Relaxed surfaces of Ge2BRu2Li2 (I4/mmm)

Miller indices refer to the conventional cell with roughly a = 4.1 Å, c = 13.0 Å. A slab's termination, or an adsorbate's site, needn't be the most stable one. Unless it was free, the lattice is the bulk crystal's, which may come from another functional.

A (001) slab (2 B, 4 Ge, 4 Li and 4 Ru atoms), relaxed in r2SCAN:
14
Lattice="4.0903 0 0 0 4.0903 0 0 0 25.4545" pbc="T T F"
Li 0 0 7.332
Ge 2.045 2.045 7.819
Ru 2.045 0 9.292
Ru 0 2.045 9.292
B 0 0 9.649
Ge 2.045 2.045 10.928
Li 0 0 11.861
Li 2.045 2.045 13.594
Ge 0 0 14.526
B 2.045 2.045 15.806
Ru 2.045 0 16.163
Ru 0 2.045 16.163
Ge 0 0 17.635
Li 2.045 2.045 18.123
